Relaxed structures: Cd0.5625Mg0.4375S0.0625Te0.9375/Hg0.375Cd0.625Te on CdTe(001)

Each layer is strained to the substrate's lattice, and an alloy is one quasirandom cell.

Bulk Cd0.5625Mg0.4375S0.0625Te0.9375, strained in its (001) plane (9 Cd, 7 Mg, 1 S and 15 Te atoms), relaxed in r2SCAN+rVV10:
32
Lattice="9.232 0 0 0 9.232 0 0 0 12.6513" pbc="T T T"
Cd 0.016 0 0.741
Mg 4.614 9.228 0.706
Mg 4.618 4.621 0.759
Cd 9.216 4.631 0.781
Te 2.35 0.005 2.333
Te 2.332 4.617 2.339
Te 6.889 4.651 2.373
Te 6.898 9.221 2.365
Cd 2.329 2.307 3.959
Cd 6.911 2.333 3.998
Cd 2.339 6.931 3.96
Mg 6.921 6.922 3.984
Te 0.026 2.341 5.589
Te 4.593 2.377 5.639
Te 4.633 6.838 5.601
Te 0.008 6.895 5.552
Cd 0.017 9.223 7.144
Cd 4.604 9.212 7.121
Cd 0.133 4.631 7.258
Mg 4.399 4.62 7.321
S 2.329 4.647 8.707
Te 6.887 4.636 8.694
Te 6.923 9.227 8.749
Te 2.315 9.188 8.767
Mg 2.312 6.696 10.127
Mg 6.924 2.336 10.243
Cd 2.323 2.453 10.156
Mg 6.918 6.911 10.296
Te 0.006 2.339 11.782
Te 4.625 2.337 11.819
Te 0.043 6.905 11.76
Te 4.569 6.896 11.798

A superlattice of the two layers (29 Cd, 9 Hg, 10 Mg, 1 S and 47 Te atoms), relaxed in r2SCAN:
96
Lattice="9.232 0 0 0 9.232 0 0 0 38.5862" pbc="T T T"
Cd 9.212 0 0.801
Mg 4.626 4.625 0.753
Cd 9.214 4.628 0.781
Mg 4.643 9.23 0.767
Te 2.35 0.003 2.347
Te 2.341 4.617 2.328
Te 6.884 4.653 2.378
Te 6.887 9.215 2.442
Cd 2.331 2.312 3.964
Cd 6.906 2.346 4.021
Cd 2.338 6.924 3.966
Mg 6.914 6.905 4.014
Te 0.03 2.344 5.598
Te 4.627 6.834 5.613
Te 0.006 6.889 5.56
Te 4.587 2.384 5.653
Cd 0.013 9.221 7.148
Cd 4.603 9.214 7.125
Cd 0.137 4.63 7.266
Mg 4.404 4.624 7.319
Te 6.883 4.626 8.689
S 2.341 4.652 8.702
Te 2.314 9.188 8.766
Te 6.92 9.225 8.754
Cd 2.328 2.458 10.147
Mg 2.322 6.699 10.108
Mg 6.915 2.335 10.239
Mg 6.91 6.9 10.275
Te 0.045 6.892 11.72
Te 0.003 2.345 11.759
Te 4.624 2.342 11.814
Te 4.568 6.89 11.776
Cd 0.024 9.222 13.338
Mg 4.604 9.22 13.318
Mg 4.623 4.629 13.392
Cd 9.22 4.633 13.412
Te 2.347 9.23 14.946
Te 6.898 9.205 14.924
Te 2.339 4.619 14.976
Te 6.889 4.657 15.003
Cd 2.319 2.298 16.578
Cd 6.92 2.294 16.564
Cd 2.329 6.936 16.59
Mg 6.929 6.953 16.574
Te 4.623 2.302 18.211
Te 9.231 2.308 18.186
Te 4.661 6.932 18.189
Te 9.213 6.92 18.163
Cd 4.624 4.624 19.822
Cd 9.229 4.62 19.812
Cd 4.621 9.228 19.832
Hg 9.228 9.224 19.815
Te 2.307 4.627 21.441
Te 6.931 4.625 21.452
Te 2.308 9.224 21.451
Te 6.926 9.227 21.462
Hg 2.309 2.311 23.073
Hg 6.927 2.311 23.085
Cd 2.308 6.923 23.086
Cd 6.926 6.924 23.091
Te 0.004 2.307 24.713
Te 4.615 2.311 24.715
Te 0.002 6.926 24.711
Te 4.616 6.92 24.712
Hg 0.001 0.001 26.346
Hg 4.616 0.001 26.346
Hg 0.001 4.616 26.342
Cd 4.616 4.619 26.344
Te 2.308 0 27.985
Te 6.925 0.001 27.985
Te 2.314 4.615 27.979
Te 6.919 4.615 27.979
Cd 2.307 2.31 29.605
Cd 6.924 2.31 29.607
Cd 2.308 6.922 29.604
Cd 6.924 6.922 29.605
Te 0.001 2.314 31.235
Te 4.615 2.311 31.235
Te 0.001 6.915 31.234
Te 4.615 6.924 31.236
Hg 0.001 0 32.869
Cd 4.613 0.004 32.859
Cd 0.002 4.613 32.876
Cd 4.613 4.615 32.867
Te 2.316 0 34.501
Te 2.311 4.622 34.504
Te 6.92 4.623 34.492
Te 6.914 9.231 34.491
Hg 2.316 2.308 36.142
Hg 6.913 2.308 36.125
Cd 2.319 6.93 36.137
Cd 6.911 6.928 36.123
Te 9.224 6.935 37.741
Te 4.624 2.307 37.801
Te 9.222 2.307 37.759
Te 4.622 6.933 37.785
